Relaxed crystal structures

PbSbO2Br (Cmcm), relaxed in r2SCAN+rVV10:
{"group": "Cmcm", "cell": {"a": 5.67, "b": 12.623, "c": 5.492}, "sites": [["Pb", "4c", 0, 0.1125, 0.25], ["Sb", "4c", 0, 0.4232, 0.25], ["O", "8e", 0.2751, 0, 0], ["Br", "4c", 0, 0.7556, 0.25]]}

GeSbO3Br (R3m), relaxed in r2SCAN+rVV10:
{"group": "R3m", "cell": {"a": 5.664, "c": 14.81}, "sites": [["Ge", "3a", 0, 0, 0], ["Sb", "3a", 0, 0, 0.2968], ["O", "9b", 0.1678, 0.8322, 0.0383], ["Br", "3a", 0, 0, 0.8443]]}

KSb2O3Br (R3m), relaxed in r2SCAN+rVV10:
{"group": "R3m", "cell": {"a": 5.701, "c": 17.236}, "sites": [["K", "3a", 0, 0, 0.96], ["Br", "3a", 0, 0, 0.1525], ["Sb", "3a", 0, 0, 0.4163], ["Sb", "3a", 0, 0, 0.7486], ["O", "9b", 0.5001, 0.4999, 0.019]]}

KSb2O3I (R3m), relaxed in r2SCAN+rVV10:
{"group": "R3m", "cell": {"a": 5.743, "c": 18.01}, "sites": [["K", "3a", 0, 0, 0.945], ["I", "3a", 0, 0, 0.1504], ["Sb", "3a", 0, 0, 0.3986], ["Sb", "3a", 0, 0, 0.7317], ["O", "9b", 0.5004, 0.4996, 0.0047]]}

RbSb2O3I (R3m), relaxed in r2SCAN+rVV10:
{"group": "R3m", "cell": {"a": 5.755, "c": 18.621}, "sites": [["Rb", "3a", 0, 0, 0.9305], ["I", "3a", 0, 0, 0.1404], ["Sb", "3a", 0, 0, 0.3889], ["Sb", "3a", 0, 0, 0.7219], ["O", "9b", 0.5002, 0.4998, -0.0028]]}

RbSb2O3I (R3m), relaxed in r2SCAN:
{"group": "R3m", "cell": {"a": 5.777, "c": 19.454}, "sites": [["Rb", "3a", 0, 0, 0.9335], ["I", "3a", 0, 0, 0.1411], ["Sb", "3a", 0, 0, 0.39], ["Sb", "3a", 0, 0, 0.7231], ["O", "9b", 0.5003, 0.4997, 0.0011]]}

RbSb2O3Br (R3m), relaxed in r2SCAN+rVV10:
{"group": "R3m", "cell": {"a": 5.712, "c": 18.034}, "sites": [["Rb", "3a", 0, 0, 0.9328], ["Br", "3a", 0, 0, 0.1296], ["Sb", "3a", 0, 0, 0.3939], ["Sb", "3a", 0, 0, 0.7261], ["O", "9b", 0.4999, 0.5001, -0.0004]]}

CsSb2O3Br (R3m), relaxed in r2SCAN+rVV10:
{"group": "R3m", "cell": {"a": 5.724, "c": 19.207}, "sites": [["Cs", "3a", 0, 0, 0.9237], ["Br", "3a", 0, 0, 0.124], ["Sb", "3a", 0, 0, 0.3908], ["Sb", "3a", 0, 0, 0.723], ["O", "9b", 0.4997, 0.5003, 0.0004]]}

RbSb2O3Br (Fmm2), relaxed in r2SCAN+rVV10:
{"group": "Fmm2", "cell": {"a": 5.696, "b": 9.954, "c": 11.84}, "sites": [["Rb", "4a", 0, 0, 0], ["Sb", "8c", 0, 0.1667, 0.3044], ["O", "4a", 0, 0, 0.395], ["O", "8b", 0.25, 0.25, 0.3968], ["Br", "4a", 0, 0, 0.7031]]}

CsSb2O3Br (Fmm2), relaxed in r2SCAN+rVV10:
{"group": "Fmm2", "cell": {"a": 5.723, "b": 9.965, "c": 12.645}, "sites": [["Cs", "4a", 0, 0, 0], ["Sb", "8c", 0, 0.1666, 0.2975], ["O", "4a", 0, 0, 0.3826], ["O", "8b", 0.25, 0.25, 0.3834], ["Br", "4a", 0, 0, 0.7016]]}

RbSb2O3Br (Fmm2), relaxed in r2SCAN:
{"group": "Fmm2", "cell": {"a": 5.717, "b": 9.998, "c": 12.336}, "sites": [["Rb", "4a", 0, 0, 0], ["Sb", "8c", 0, 0.1664, 0.308], ["O", "4a", 0, 0, 0.395], ["O", "8b", 0.25, 0.25, 0.3961], ["Br", "4a", 0, 0, 0.708]]}
